Relaxed structures: Pm-3m LaMg(110) on P63/mmc Hf(0001)

4 cells of LaMg(110) on 10 of Hf(0001), with [1-10] along [1-100]; the film is strained by +0.4% and −1.7% in the plane and +0.1% along its normal. The learned potential PET-MAD placed the film on the substrate, for up to three pairs of terminations. DFT then relaxed up to 6 Å on each side of the interface, with the rest of the substrate held and the rest of the film rigid, and the same atoms of each slab alone.

The interface (50 Hf, 20 La and 20 Mg atoms), relaxed in r2SCAN+rVV10:
90
Lattice="0 5.5126 0 -15.9136 0 0 0 0 38.4" pbc="T T F"
Hf -14.326 0.919 7.339
Hf -11.143 0.919 7.339
Hf -7.96 0.919 7.339
Hf -4.778 0.919 7.339
Hf -1.595 0.919 7.339
Hf -12.734 3.675 7.339
Hf -9.552 3.675 7.339
Hf -6.369 3.675 7.339
Hf -3.186 3.675 7.339
Hf -0.004 3.675 7.339
Hf -12.732 1.836 9.759
Hf -9.549 1.836 9.759
Hf -6.366 1.836 9.759
Hf -3.183 1.836 9.759
Hf -0.001 1.836 9.759
Hf -14.323 4.593 9.759
Hf -11.14 4.593 9.759
Hf -7.957 4.593 9.759
Hf -4.775 4.593 9.759
Hf -1.592 4.593 9.759
Hf -14.322 0.919 12.322
Hf -11.139 0.919 12.322
Hf -7.957 0.919 12.322
Hf -4.774 0.919 12.322
Hf -1.591 0.919 12.322
Hf -12.731 3.675 12.322
Hf -9.548 3.675 12.322
Hf -6.365 3.675 12.322
Hf -3.183 3.675 12.322
Hf 0 3.675 12.322
Hf -6.366 1.809 14.815
Hf -11.151 4.612 14.83
Hf -7.961 4.572 14.787
Hf -4.768 4.58 14.797
Hf -1.585 4.623 14.846
Hf -9.557 1.825 14.859
Hf -3.175 1.838 14.882
Hf -12.737 1.86 14.917
Hf 0.001 1.865 14.927
Hf -14.325 4.632 14.87
Hf -6.378 3.635 17.135
Hf -7.921 0.829 17.222
Hf -4.835 0.854 17.24
Hf -9.505 3.688 17.189
Hf -3.234 3.714 17.228
Hf -11.076 0.935 17.333
Hf -12.689 3.744 17.304
Hf -0.03 3.749 17.323
Hf -14.313 1.003 17.434
Hf -1.649 0.967 17.379
Mg -12.385 1.692 19.992
Mg -4.06 1.72 19.994
Mg -0.191 1.682 20.007
Mg -8.374 1.759 20.014
La -10.339 4.406 20.127
La -6.231 4.38 20.1
La -14.235 4.386 20.183
La -2.174 4.389 20.152
La -14.213 1.47 22.904
La -10.258 1.491 22.888
La -6.244 1.503 22.854
La -2.242 1.483 22.898
Mg -8.25 4.237 22.884
Mg -4.254 4.234 22.906
Mg -12.23 4.224 22.961
Mg -0.276 4.219 22.976
Mg -12.22 1.541 25.704
Mg -8.242 1.541 25.704
Mg -4.263 1.541 25.704
Mg -0.285 1.541 25.704
La -14.21 4.297 25.704
La -10.231 4.297 25.704
La -6.253 4.297 25.704
La -2.274 4.297 25.704
La -14.211 1.543 28.484
La -10.232 1.543 28.484
La -6.254 1.543 28.484
La -2.275 1.543 28.484
Mg -12.216 4.301 28.52
Mg -8.238 4.301 28.52
Mg -4.26 4.301 28.52
Mg -0.281 4.301 28.52
Mg -12.221 1.533 31.175
Mg -8.243 1.533 31.175
Mg -4.264 1.533 31.175
Mg -0.286 1.533 31.175
La -14.21 4.289 31.207
La -10.232 4.289 31.207
La -6.253 4.289 31.207
La -2.275 4.289 31.207

The strained slab of Pm-3m LaMg(110) alone (20 La and 20 Mg atoms), relaxed in r2SCAN+rVV10:
40
Lattice="0 5.5126 0 -15.9136 0 0 0 0 25.6" pbc="T T F"
Mg -12.23 1.528 7.254
Mg -8.251 1.529 7.251
Mg -4.273 1.528 7.254
Mg -0.294 1.528 7.252
La -14.219 4.285 7.346
La -10.24 4.285 7.347
La -6.263 4.285 7.347
La -2.283 4.285 7.346
La -14.221 1.54 10.026
La -10.24 1.54 10.025
La -6.264 1.54 10.025
La -2.284 1.539 10.026
Mg -12.23 4.297 10.04
Mg -8.252 4.297 10.042
Mg -4.273 4.297 10.04
Mg -0.295 4.297 10.041
Mg -12.23 1.534 12.807
Mg -8.251 1.534 12.807
Mg -4.273 1.534 12.807
Mg -0.294 1.534 12.807
La -14.219 4.29 12.807
La -10.241 4.29 12.807
La -6.262 4.29 12.807
La -2.284 4.29 12.807
La -14.22 1.536 15.586
La -10.242 1.536 15.586
La -6.263 1.536 15.586
La -2.285 1.536 15.586
Mg -12.226 4.294 15.623
Mg -8.247 4.294 15.623
Mg -4.269 4.294 15.623
Mg -0.291 4.294 15.623
Mg -12.231 1.526 18.278
Mg -8.252 1.526 18.278
Mg -4.274 1.526 18.278
Mg -0.295 1.526 18.278
La -14.22 4.282 18.31
La -10.241 4.282 18.31
La -6.263 4.282 18.31
La -2.284 4.282 18.31
